Relaxed structures from a DFT study of interstitial H near the interface of amorphous ZrO2 on amorphous SiO2

They can include metastable forms and reference structures, such as a clean host or a free molecule. Learned potentials proposed many of the starting structures, and made any amorphous part.

A periodic cell (HO300Si70Zr80, net moment 1 μB), relaxed in HSE06:
451
Lattice="11 11 0 -11 11 0 0 0 24.5741" pbc="T T T"
Zr -2.953 7.383 0.139
O -3.974 14.676 0.097
O 7.03 14.677 0.078
Zr 3.336 10.782 0.242
Si -3.015 13.363 0.204
Si 8.012 13.383 0.204
Zr -2.937 18.346 0.154
Zr -7.737 10.77 0.28
O 0.769 19.661 0.499
O 1.204 3.293 0.594
O 0.768 8.772 0.557
O 1.233 14.251 0.56
Zr -6.667 7.602 0.91
Zr 4.337 7.595 0.939
O -3.975 12.248 0.952
O 7.086 12.257 0.97
O -1.681 2.824 1.095
O -1.697 13.779 1.084
Zr -0.395 15.626 1.143
Zr -0.381 4.685 1.182
O -4.763 8.018 1.242
O 6.247 8.013 1.244
O -9.455 11.29 1.295
O 1.663 11.288 1.292
Zr -0.232 21.286 1.268
O -1.992 8.729 1.436
Zr -0.178 10.438 1.39
O -2.27 16.778 1.441
O -1.968 19.72 1.417
O -2.272 5.866 1.522
Zr -3.75 10.093 1.521
Zr 7.28 10.076 1.511
O -7.62 9.268 1.922
O 3.444 9.28 1.94
O -7.069 11.88 1.937
O 4.005 11.909 1.902
O -1.99 11.137 2.039
O 9.087 11.128 2.057
Zr -8.793 13.128 2.141
Zr 2.247 13.12 2.101
O 0.655 5.911 2.336
O 0.687 16.826 2.276
O 3.439 6.702 2.523
O 3.473 17.692 2.496
O -6.822 14.362 2.562
O 4.184 14.39 2.57
Zr -5.344 12.958 2.762
Zr 5.683 12.975 2.759
O 0.162 12.422 2.93
O 0.208 9.15 3.017
O -5.191 10.797 2.975
O 5.857 10.819 2.977
O -3.63 14.032 2.996
O 7.396 14.062 3.015
O 0.263 20.179 3.002
O 0.218 1.602 3.064
Zr -1.72 1.939 3.12
Zr -1.751 12.902 3.143
Zr -3.089 5.023 3.232
O -1.192 15.13 3.232
Zr -3.107 16.008 3.178
Zr 1.662 18.63 3.231
O -1.16 4.169 3.257
Zr 1.671 7.687 3.295
O 7.531 9.143 3.331
O -3.476 9.143 3.356
O 1.663 3.575 3.485
Zr -1.658 8.315 3.455
Zr 3.75 10.478 3.547
O 1.546 14.456 3.457
Zr -7.314 10.451 3.562
O -5.053 16.494 3.635
Zr -1.598 19.44 3.564
Zr 3.957 5.054 3.724
O -5.007 5.526 3.705
Zr 4.018 16.085 3.733
O -8.469 12.018 4.014
O 2.552 12.02 3.964
Zr 0.396 15.989 4.341
Zr 0.4 5.037 4.393
O -2.638 6.682 4.386
O -2.827 11.608 4.424
O 8.175 11.676 4.4
O -2.68 17.669 4.367
O -0.025 18.093 4.377
O -0.061 7.152 4.477
O -8.248 8.74 4.525
O 2.758 8.796 4.553
O 2.231 16.961 4.629
O 2.207 6.023 4.685
O -5.636 12.7 4.705
O 5.357 12.718 4.685
Zr -4.333 10.124 4.906
Zr 6.713 10.112 4.906
Zr 1.121 2.02 5.088
Zr 1.134 12.993 5.051
O -1.005 13.333 5.224
O -1.016 2.384 5.261
O -6.334 10.182 5.281
O 4.714 10.191 5.273
O 3.892 3.9 5.425
O -1.726 9.107 5.37
O 3.888 14.885 5.396
O -3.353 4.445 5.532
O -4.847 8.191 5.535
O 6.18 8.203 5.544
O 9.165 9.265 5.453
O -3.411 15.403 5.46
O 4.504 6.31 5.657
O 0.289 11.172 5.702
Zr -4.439 17.232 5.677
O 4.506 17.289 5.673
Zr -4.437 6.239 5.766
O 1.27 3.907 5.9
O -10.747 11.206 5.859
O 1.279 14.879 5.876
O -0.834 16.238 6.015
O -0.805 5.345 6.1
Zr -1.787 11.366 6.14
Zr 9.18 11.461 6.091
Zr -1.223 18.271 6.134
Zr -6.872 8.366 6.206
Zr 4.168 8.394 6.237
Zr -1.147 7.35 6.307
Zr -6.535 13.201 6.433
Zr 4.463 13.202 6.421
Zr -1.986 14.646 6.6
Zr -1.922 3.689 6.682
Zr 2.78 5.184 6.688
O 2.43 12.617 6.7
O -8.573 12.655 6.732
Zr 2.746 16.152 6.652
O -3.699 10.66 6.767
O 7.292 10.745 6.767
O -2.977 17.71 7.126
O -2.922 6.793 7.155
O 0.493 8.092 7.231
Zr 0.911 10.135 7.246
O -2.601 12.83 7.25
O 0.386 19.061 7.181
O 8.42 12.884 7.297
O 2.84 9.714 7.427
Zr 0.814 21.046 7.365
O -8.271 9.732 7.46
O 3.107 18.032 7.502
O 3.2 7.029 7.58
O -6.126 11.561 7.663
O 4.906 11.58 7.656
O -5.068 13.87 7.695
O 5.929 13.899 7.683
H 8.946 9.575 7.835
O -1.116 10.354 7.834
O 9.618 10.258 7.924
O -5.949 8.732 7.986
O 5.119 8.756 8.011
O 3.436 14.681 8.019
O 3.429 3.686 8.055
O 1.274 5.539 8.131
O 1.238 16.504 8.112
O 0.053 3.105 8.151
O -5.161 5.78 8.209
O 0.069 14.005 8.168
Zr -4.217 11.959 8.324
O -5.208 16.748 8.279
Zr 6.779 12.031 8.353
O -2.155 15.264 8.526
Zr 1.833 2.266 8.61
O -2.175 4.278 8.619
Zr 1.865 13.244 8.625
O 1.01 11.398 8.796
O -10.296 11.509 8.761
Zr 1.685 7.431 8.91
Zr 1.643 18.403 8.863
Zr -3.198 17.016 9.043
Zr -3.193 6.065 9.071
Zr -6.979 10.331 9.082
Zr 4.035 10.358 9.074
Zr -0.168 15.617 9.344
Zr -0.144 4.664 9.391
O -1.187 6.528 9.389
Zr 4.917 7.368 9.44
Zr -5.873 14.997 9.365
Zr 5.121 15.017 9.351
O -1.215 17.478 9.444
Zr -6.1 7.366 9.453
O -4.927 10.424 9.708
O 6.115 10.467 9.723
O -7.75 12.226 9.658
O 3.395 12.307 9.657
O 0.415 19.96 9.661
O -7.825 8.478 9.753
O 3.2 8.515 9.768
O 0.43 8.921 9.773
Zr -0.841 10.758 9.823
O -2.583 12.072 9.757
O 8.477 12.169 9.802
O -4.069 7.626 9.916
O 6.957 7.61 9.912
Zr 10.113 10.888 10
O 3.8 16.778 10.033
O 3.78 5.811 10.09
O -5.054 13.18 10.174
O 6.011 13.24 10.161
O -4.12 4.663 10.322
O -4.078 15.577 10.295
O 1.406 14.561 10.43
O 1.399 3.556 10.463
O 1.081 6.26 10.612
O 1.1 17.291 10.609
Zr -3.023 13.85 10.723
Zr 7.986 13.961 10.74
O -1.921 9.275 10.807
O 9.069 9.284 10.784
O -1.174 14.688 11.002
Zr -0.574 18.674 11.039
O -1.137 3.727 11.052
Zr -0.575 7.652 11.071
Zr -3.935 9.367 11.122
Zr 7.051 9.36 11.136
O -6.999 14.639 11.141
O -0.132 11.94 11.186
O 4.017 14.656 11.157
O -0.13 0.895 11.414
O -5.89 8.324 11.437
O 5.127 8.331 11.436
O -7.112 10.57 11.432
O 3.908 10.586 11.418
Zr -6.814 12.662 11.546
Zr 2.627 5.095 11.591
Zr 4.204 12.68 11.561
Zr 2.609 16.081 11.591
O -2.064 6.616 12.023
Zr 0.261 13.631 12.03
Zr 0.281 2.677 12.12
O -2.009 17.673 12.088
O -3.678 10.88 12.32
O 7.386 10.886 12.316
Si -6.809 9.293 12.371
Si 4.19 9.305 12.354
O 2.381 12.898 12.512
O -8.614 12.936 12.556
O -3.138 13.403 12.599
O 7.907 13.429 12.599
O 0.375 18.9 12.729
O 0.397 7.706 12.762
O 5.488 12.569 13.037
O -3.737 8.191 13.13
O -5.569 12.565 13.05
O 1.016 15.356 13.138
O 0.955 4.367 13.246
O 3.494 5.913 13.182
O 7.264 8.218 13.165
O -8.051 8.689 13.21
O 2.925 8.706 13.159
Si -4.01 12.174 13.216
Si 7.048 12.184 13.206
O 3.482 16.888 13.191
Si -2.624 7.016 13.457
Si -2.587 18.088 13.508
O -5.777 9.727 13.577
O 5.221 9.743 13.563
O 0.297 12.898 13.899
O 0.339 1.916 13.988
Si -9.134 12.437 14.042
Si 1.825 12.428 13.992
O 1.937 10.855 14.128
O -8.998 10.862 14.155
O -3.314 5.818 14.286
Si 0.055 7.549 14.321
Si -4.823 8.648 14.298
Si 6.171 8.687 14.324
Si 0.076 18.632 14.283
O -1.552 7.752 14.429
O -1.355 15.186 14.428
O -3.267 16.903 14.361
Si 2.279 9.355 14.512
O -1.522 18.842 14.473
O -1.38 4.165 14.632
Si 4.325 6.066 14.553
O -5.627 7.289 14.557
O 5.356 7.337 14.611
Si -8.674 9.362 14.561
Si 0.24 15.588 14.584
Si 4.323 17.035 14.559
Si 0.22 4.561 14.719
O -3.588 11.895 14.748
O 7.469 11.91 14.742
O -5.916 15.647 14.775
O 5.029 15.591 14.813
O 0.433 17.167 14.817
O 0.404 6.138 14.989
O 0.94 8.662 15.068
O -8.189 13.128 15.13
O 2.747 13.148 15.081
O 0.984 19.669 15.106
Si -2.579 15.789 15.32
Si -2.669 4.811 15.389
O -3.946 9.354 15.455
O 7.056 9.403 15.474
O 3.353 9.323 15.712
O -7.621 9.333 15.784
O 3.461 6.299 15.923
Si -3.398 10.834 15.929
Si 7.715 10.854 15.92
O -3.764 14.843 15.918
O 7.171 14.821 15.971
O 0.687 14.898 15.974
O 3.53 17.338 15.958
O 0.716 3.859 16.087
Si -5.376 14.953 16.139
Si 5.551 14.878 16.178
O 9.274 10.909 16.397
O -6.013 13.497 16.444
O -1.877 10.912 16.495
O 4.886 13.42 16.466
O -2.099 5.664 16.637
Si -7.54 13.006 16.598
Si 3.327 12.988 16.577
O -1.844 16.445 16.597
O 0.213 12.475 17.021
O 0.383 1.389 17.081
O 2.996 11.508 17.102
Si 3.356 9.951 17.197
O -4.314 11.236 17.189
O -7.727 11.526 17.177
Si -7.625 9.937 17.279
O 6.948 11.282 17.266
Si 0.83 13.973 17.286
Si 0.952 2.906 17.363
Si 4.161 6.207 17.388
O 5.004 15.763 17.436
O -5.919 15.862 17.385
Si 4.3 17.23 17.391
O 2.556 2.91 17.592
O -5.426 7.214 17.569
Si 10.055 11.623 17.636
O 2.429 13.92 17.555
O 5.206 7.398 17.708
Si -1.058 11.691 17.664
O 4.816 9.933 17.782
O -6.243 9.649 18.008
Si -2.041 5.75 18.238
O 2.43 9.06 18.165
O -8.687 9.163 18.216
Si -2.126 16.737 18.15
O -3.473 17.55 18.277
Si -4.855 10.322 18.384
Si 6.198 10.395 18.365
O -1.925 12.839 18.439
O 9.211 12.771 18.436
O 3.033 6.437 18.528
O 3.25 17.639 18.545
O 0.087 14.504 18.634
O 0.242 3.393 18.739
O -0.699 6.51 18.706
O -3.913 9.048 18.708
O -0.912 17.603 18.727
Si -4.486 7.536 18.845
Si 6.399 7.524 18.79
O 6.98 9.033 18.76
O 10.376 10.522 18.782
O -0.645 10.641 18.826
O -2.203 4.287 18.874
O -3.247 6.564 18.854
O -2.35 15.372 18.972
Si 2.624 7.857 19.238
Si -1.26 3.062 19.267
Si -1.375 14.133 19.257
Si 2.588 18.945 19.263
O -5.029 11.235 19.683
O 5.985 11.277 19.68
O 1.2 18.5 19.87
O 1.247 7.643 19.987
Si -0.29 7.24 20.085
Si -0.346 18.221 20.092
O 5.95 7.09 20.29
O -5.213 7.264 20.257
Si -1.119 10.213 20.319
Si 9.907 10.208 20.303
O 3.702 8.332 20.363
O -1.112 8.604 20.392
O -7.487 8.45 20.509
O -1.079 19.609 20.492
O 8.425 10.757 20.618
O -2.603 10.745 20.661
O -1.341 2.866 20.883
Si -4.012 11.486 20.894
Si 7.017 11.493 20.884
O -1.382 13.885 20.871
O -3.832 13.072 21.021
O 7.2 13.075 21.038
O -0.503 6.198 21.315
Si 4.753 7.521 21.297
Si -6.361 7.613 21.326
O 10.921 10.949 21.332
O -0.539 17.151 21.296
O -0.12 10.894 21.401
Si -2.647 2.851 21.849
Si -2.684 13.847 21.846
O 3.953 6.255 21.905
O 3.915 17.285 21.898
O -3.198 4.319 22.216
O -4.723 10.943 22.227
O 6.328 10.919 22.214
O -3.234 15.312 22.223
O -5.643 8.487 22.509
O 5.403 8.465 22.465
O 0.99 1.875 22.832
O 1.039 7.541 22.844
Si -10.579 11.343 22.809
Si 0.431 11.349 22.842
O 1.014 12.877 22.787
Si -0.323 17.57 22.848
O 1.035 18.513 22.764
Si -0.33 6.624 22.869
O -5.82 15.21 22.92
O 5.204 15.242 22.87
O 2.582 4.11 23.004
O 2.606 15.11 22.979
Si 3.863 5.139 23.094
O -9.301 10.28 23.145
Si 3.873 16.151 23.068
Si -4.911 9.735 23.246
Si 6.14 9.701 23.222
O 1.724 10.299 23.156
O -1.58 7.496 23.338
O -2.486 13.048 23.258
O 8.558 13.065 23.269
Si -4.311 4.623 23.363
Si -4.331 15.617 23.386
O -1.565 18.434 23.353
Si 1.993 13.797 23.714
Si 1.586 19.672 23.707
Si 1.964 2.808 23.755
O -4.208 6.147 23.8
Si 1.585 8.716 23.771
O -4.238 17.148 23.802
O -0.227 5.397 23.931
O -0.185 16.337 23.89
O 7.511 9.328 23.995
O -3.53 9.362 24.009
O 10.404 11.013 23.99
O -7.839 8.63 24.071
O 3.173 8.645 24.103
O -0.539 11.088 24.078
O 3.132 12.791 24.285
O -7.916 12.801 24.352
O 3.897 5.937 24.491
O 5.283 10.25 24.503
O -5.779 10.265 24.524
O 3.925 16.934 24.474

A periodic cell (HO300Si70Zr80, charge -1), relaxed in HSE06:
451
Lattice="11 11 0 -11 11 0 0 0 24.5741" pbc="T T T"
Zr -2.957 7.365 0.149
O -3.973 14.7 0.079
O 7.044 14.706 0.088
Zr -2.961 18.386 0.143
Si -3.003 13.395 0.21
Si 7.997 13.389 0.207
Zr -7.673 10.794 0.257
Zr 3.284 10.789 0.272
O 0.728 8.735 0.483
O 1.22 3.284 0.578
O 1.201 14.3 0.584
O 0.774 19.778 0.567
Zr -6.672 7.608 0.943
Zr 4.316 7.611 0.926
O 7.032 12.276 0.943
O -3.952 12.276 0.955
O -1.696 2.82 1.096
O -1.7 13.835 1.102
Zr -0.391 4.652 1.191
O -4.758 8.016 1.235
O 6.222 8.023 1.223
Zr -0.397 15.674 1.19
Zr -0.216 10.361 1.318
O -9.347 11.3 1.298
O 1.586 11.295 1.298
O -1.977 8.749 1.414
O -1.989 19.75 1.416
Zr -0.184 21.442 1.401
O -2.281 5.874 1.533
Zr -3.731 10.113 1.509
Zr 7.257 10.115 1.507
O -2.285 16.893 1.548
O -7.549 9.303 1.936
O 3.399 9.287 1.935
O -7.003 11.919 1.913
O 3.959 11.9 1.921
O -1.956 11.161 2.025
O 9.008 11.16 2.028
Zr -8.763 13.135 2.119
Zr 2.22 13.138 2.128
O 0.651 5.879 2.333
O 0.648 16.902 2.33
O 3.453 6.71 2.519
O 3.441 17.716 2.524
O -6.834 14.402 2.582
O 4.172 14.385 2.564
Zr -5.335 12.989 2.777
Zr 5.657 12.975 2.773
O 0.163 1.435 2.929
O 0.213 9.117 2.978
O -5.138 10.826 2.981
O 5.836 10.817 2.97
O 0.199 12.555 3.001
O -3.611 14.047 3.032
O 7.377 14.037 3.02
O 0.193 20.148 3.017
Zr -1.746 1.914 3.156
Zr -3.119 5.01 3.246
Zr -1.728 12.923 3.155
O -1.189 4.151 3.254
Zr 1.671 7.661 3.301
O -3.462 9.135 3.324
O 7.515 9.125 3.323
O -1.173 15.165 3.262
Zr -3.105 16.018 3.256
Zr 1.658 18.683 3.297
Zr -1.654 8.29 3.445
Zr -1.671 19.291 3.434
O 1.529 3.483 3.466
O 1.621 14.549 3.479
Zr -7.254 10.489 3.557
Zr 3.72 10.475 3.562
O -5.045 5.496 3.707
Zr 3.966 16.07 3.745
O -5.024 16.52 3.714
Zr 4.003 5.097 3.756
O -8.453 12.034 3.97
O 2.544 12.031 3.981
Zr 0.376 5.011 4.394
O -2.645 6.667 4.376
O -2.788 11.613 4.418
O 8.192 11.607 4.413
Zr 0.388 16.035 4.396
O -2.648 17.675 4.4
O -0.063 7.134 4.468
O -8.25 8.806 4.541
O -0.072 18.146 4.462
O 2.742 8.786 4.552
O 2.205 5.995 4.656
O -5.666 12.723 4.695
O 5.35 12.715 4.7
O 2.197 17.023 4.667
Zr -4.278 10.091 4.912
Zr 6.704 10.1 4.904
Zr 1.137 2.008 5.068
Zr 1.147 13.032 5.074
O -0.989 2.36 5.224
O -1.737 9.097 5.345
O -6.275 10.178 5.265
O 4.71 10.169 5.262
O -0.995 13.377 5.26
O -1.759 20.101 5.338
O 3.869 3.892 5.402
O 3.89 14.9 5.418
O -3.37 4.431 5.521
O -4.823 8.171 5.543
O -3.361 15.438 5.524
O 6.183 8.177 5.565
O 4.496 6.296 5.684
O -10.705 11.182 5.703
O 0.291 11.201 5.714
O 4.473 17.315 5.66
Zr -4.468 6.211 5.795
Zr -4.444 17.229 5.809
O 1.269 3.905 5.888
O 1.267 14.917 5.897
O -0.828 5.32 6.084
Zr 9.217 11.367 6.141
O -0.818 16.344 6.088
Zr -6.85 8.392 6.236
Zr -1.783 11.41 6.154
Zr -1.162 7.324 6.288
Zr 4.155 8.391 6.26
Zr -1.163 18.353 6.295
Zr -6.549 13.215 6.448
Zr 4.497 13.205 6.468
Zr -1.939 3.63 6.667
Zr 2.761 5.167 6.691
O -8.582 12.632 6.711
O 2.439 12.653 6.714
Zr -1.923 14.674 6.665
Zr 2.777 16.177 6.691
O -3.674 10.686 6.761
O 7.308 10.667 6.756
O -2.929 6.804 7.136
O 0.463 8.08 7.215
Zr 0.882 10.119 7.246
O 8.409 12.831 7.232
O -2.911 17.778 7.175
O 0.488 19.086 7.192
Zr -10.109 10.146 7.267
O -2.606 12.875 7.256
O -8.174 9.708 7.427
O 2.808 9.698 7.407
O 3.165 7.026 7.563
O -6.096 11.565 7.631
O 4.888 11.557 7.639
O 3.201 18.024 7.59
O -5.073 13.891 7.691
O 5.95 13.857 7.74
O 9.886 10.33 7.798
O -1.129 10.382 7.835
O 3.44 3.688 8.026
O -5.891 8.761 7.992
O 5.096 8.751 8.021
O 3.447 14.695 8.037
O 0.043 3.059 8.121
O 1.254 5.529 8.119
O -5.152 5.786 8.146
O 1.255 16.533 8.1
O 0.068 14.042 8.164
O -5.143 16.776 8.216
Zr -4.216 11.993 8.333
Zr 6.808 11.892 8.39
Zr 1.822 2.228 8.643
O -2.175 4.283 8.571
Zr 1.865 13.252 8.635
O -2.149 15.265 8.593
O -10.044 11.421 8.797
O 1.014 11.403 8.787
Zr 1.668 7.423 8.899
Zr 1.657 18.432 8.886
Zr -3.197 6.065 9.041
Zr -6.978 10.355 9.064
Zr 3.967 10.382 9.091
Zr -3.168 17.046 9.1
Zr -0.164 4.638 9.355
O -1.194 6.518 9.383
Zr -6.097 7.371 9.422
H 8.098 10.043 9.357
Zr -5.866 15.016 9.36
Zr 5.129 14.992 9.382
Zr -0.13 15.639 9.38
O -1.167 17.506 9.416
Zr 4.91 7.394 9.478
O -7.618 12.297 9.636
O 0.42 8.93 9.734
O -4.909 10.46 9.708
O 3.378 12.327 9.662
O 8.438 12.313 9.745
O 0.395 19.892 9.729
O -7.807 8.506 9.764
O 3.175 8.506 9.767
O 5.909 10.56 9.783
Zr 10.001 10.674 9.838
Zr -0.84 10.783 9.829
O -2.556 12.11 9.753
O -4.064 7.627 9.901
O 6.963 7.62 9.926
O 3.813 5.795 10.066
O 3.84 16.779 10.071
O -5.004 13.219 10.163
O 5.964 13.262 10.245
O -4.128 4.686 10.29
O -4.09 15.619 10.31
O 1.399 3.531 10.402
O 1.421 14.56 10.451
O 1.087 6.263 10.61
O 1.137 17.242 10.573
Zr -2.985 13.896 10.707
Zr 7.974 13.964 10.742
O -1.923 9.287 10.783
O -1.146 3.769 11.03
Zr -0.58 7.666 11.047
Zr 7.174 9.422 10.995
O -1.13 14.706 11.03
O -0.234 0.942 11.142
Zr -3.937 9.374 11.107
O -6.994 14.645 11.149
Zr -0.53 18.613 11.123
O 9.264 9.264 11.165
O -0.12 11.955 11.192
O 4.002 14.65 11.18
O -5.87 8.336 11.428
O 5.142 8.396 11.401
O -7.093 10.587 11.411
O 3.802 10.605 11.483
Zr -6.784 12.673 11.543
Zr 2.602 5.066 11.596
Zr 4.243 12.665 11.57
Zr 2.639 16.091 11.59
Zr 0.236 2.586 12
O -2.033 17.54 12.008
O -2.037 6.662 12.07
Zr 0.294 13.627 12.081
Si -6.806 9.306 12.345
O -3.654 10.875 12.323
O 7.315 10.906 12.254
Si 4.214 9.323 12.364
O -8.631 12.866 12.486
O 2.399 12.928 12.546
O -3.082 13.401 12.578
O 7.91 13.418 12.611
O 0.396 7.856 12.725
O 0.504 18.518 12.782
O -5.52 12.584 13.043
O 1.018 4.334 13.127
O 7.29 8.17 13.081
O -8.078 8.711 13.141
O 5.476 12.586 13.09
O 3.481 5.874 13.186
O -3.735 8.221 13.161
O 2.994 8.66 13.211
Si -3.962 12.184 13.204
Si 7.037 12.178 13.196
O 3.497 16.923 13.184
O 0.944 15.333 13.258
Si -2.609 17.995 13.42
Si -2.593 7.083 13.499
O -5.793 9.741 13.571
O 5.245 9.736 13.582
O 0.291 1.884 13.884
O 0.329 12.825 13.932
Si -9.181 12.415 13.971
Si 1.873 12.405 14.015
O -9.08 10.844 14.14
Si 6.211 8.633 14.243
O 2.05 10.837 14.159
Si 0.091 7.607 14.277
Si -4.829 8.688 14.315
O -3.306 16.817 14.279
Si 0.088 18.476 14.325
O -1.358 4.182 14.428
O -3.269 5.902 14.361
O -1.513 18.721 14.378
Si 4.336 6.039 14.541
O 5.391 7.282 14.521
O -1.509 7.826 14.455
Si -8.724 9.341 14.5
Si 4.329 17.067 14.55
Si 0.242 4.566 14.567
O -5.638 7.336 14.614
Si 2.358 9.331 14.552
O -1.391 15.143 14.649
O -3.531 11.912 14.741
O 7.487 11.851 14.714
Si 0.213 15.524 14.725
O 0.439 6.144 14.823
O -5.969 15.59 14.805
O 5.088 15.648 14.77
O 0.947 19.627 15.048
O 1.004 8.648 15.09
O -8.254 13.137 15.058
O 2.784 13.122 15.121
O 0.404 17.089 15.062
Si -2.579 4.787 15.319
O 7.096 9.31 15.42
Si -2.674 15.814 15.388
O -3.947 9.403 15.471
O -7.651 9.306 15.704
O 3.393 9.293 15.793
O -3.763 3.838 15.916
O 3.545 6.347 15.943
Si 7.631 10.789 15.896
Si -3.293 10.855 15.916
O 3.468 17.295 15.923
O 0.682 3.873 15.962
O -3.833 14.824 15.975
O 0.697 14.789 16.082
Si 5.624 14.944 16.128
Si -5.453 14.877 16.169
O -1.739 10.895 16.41
O 4.981 13.489 16.422
O 9.136 10.865 16.51
O -6.116 13.417 16.451
O -1.85 5.449 16.599
Si -7.673 12.979 16.553
Si 3.455 12.992 16.576
O -2.116 16.675 16.64
O 0.216 1.452 17.014
O 6.681 11.196 17.135
O -7.995 11.497 17.084
O 3.284 11.508 17.15
O 0.387 12.344 17.106
Si -7.646 9.939 17.184
Si 0.83 2.952 17.272
Si 3.381 9.921 17.273
O -4.071 11.285 17.259
Si 4.301 6.231 17.38
Si 0.953 13.865 17.369
O -6.008 15.757 17.429
O 5.081 15.847 17.381
Si 4.169 17.197 17.385
O 2.429 2.903 17.539
O 5.582 7.205 17.571
O 2.557 13.881 17.592
O -5.781 7.384 17.706
Si -0.954 11.599 17.651
Si 9.952 11.663 17.662
O -6.19 9.913 17.781
O 4.753 9.641 18.029
Si -2.125 5.72 18.156
O -8.576 9.053 18.157
O 2.308 9.164 18.217
Si -2.045 16.747 18.239
O -3.467 6.536 18.305
Si 6.155 10.313 18.358
Si -4.808 10.388 18.356
O -1.793 12.754 18.447
O 9.08 12.81 18.437
O 3.249 6.643 18.532
O 3.044 17.433 18.528
O 0.088 3.483 18.622
O -4.014 9.03 18.745
O 7.092 9.039 18.703
O 0.246 14.364 18.745
O -0.704 17.506 18.713
O -0.911 6.574 18.753
Si -4.594 7.522 18.792
Si 6.516 7.529 18.849
O -0.644 10.498 18.8
O 10.381 10.629 18.834
O -2.194 15.276 18.862
O -3.249 17.551 18.877
O -2.353 4.344 18.958
Si -1.371 3.11 19.247
Si 2.625 18.853 19.231
Si 2.584 7.943 19.258
Si -1.259 14.05 19.268
O 6.008 11.255 19.64
O -5.024 11.264 19.676
O 1.199 7.491 19.87
O 1.252 18.629 19.984
Si -0.344 7.206 20.11
Si -0.286 18.232 20.091
O -5.048 7.105 20.295
O 5.781 7.269 20.261
Si -1.108 10.193 20.324
Si 9.898 10.21 20.326
O -7.3 8.339 20.357
O -1.098 19.6 20.405
O 3.505 8.448 20.507
O -1.079 8.594 20.511
O -2.596 10.732 20.633
O 8.412 10.741 20.658
O -1.373 2.875 20.863
Si -3.996 11.486 20.882
Si 7.001 11.481 20.874
O -1.35 13.866 20.887
O -3.803 13.068 21.024
O 7.178 13.064 21.028
O -0.527 6.148 21.328
Si -6.25 7.534 21.296
Si 4.63 7.614 21.327
O -0.499 17.193 21.323
O 10.889 10.901 21.408
O -0.109 10.95 21.355
Si -2.672 2.846 21.842
Si -2.66 13.849 21.847
O 3.904 6.287 21.9
O 3.952 17.266 21.902
O -3.229 4.314 22.202
O -4.696 10.935 22.215
O 6.272 10.922 22.19
O -3.221 15.317 22.201
O -5.605 8.479 22.465
O 5.339 8.486 22.515
O 1.002 1.889 22.809
O 1.034 7.533 22.785
Si 0.419 11.367 22.819
O 0.995 12.898 22.811
Si -0.328 6.597 22.875
Si -10.573 11.356 22.854
O -5.813 15.249 22.88
O 5.186 15.222 22.91
Si -0.337 17.626 22.878
O 1.03 18.549 22.852
O 2.588 4.124 22.989
O 2.586 15.128 23
Si 3.86 5.161 23.077
O 1.706 10.308 23.129
Si 3.869 16.151 23.092
Si -4.874 9.716 23.225
Si 6.09 9.733 23.234
O -9.278 10.309 23.165
O -2.462 13.073 23.27
O 8.534 13.068 23.264
O -1.59 18.498 23.338
Si -4.321 4.626 23.367
O -1.577 7.465 23.353
Si -4.321 15.632 23.359
Si 1.978 2.816 23.735
Si 1.571 8.713 23.714
Si 1.962 13.825 23.746
O -4.22 6.159 23.773
O -4.21 17.158 23.78
Si 1.582 19.724 23.777
O -0.208 5.381 23.943
O -0.243 16.4 23.94
O -3.5 9.347 23.994
O 7.471 9.364 23.995
O -0.575 11.067 24.025
O -7.829 8.651 24.102
O 3.145 8.653 24.091
O 10.452 11.086 24.082
O -7.883 12.816 24.311
O 3.086 12.818 24.341
O 3.908 5.946 24.481
O -5.727 10.262 24.507
O 5.236 10.29 24.509
O 3.912 16.947 24.489
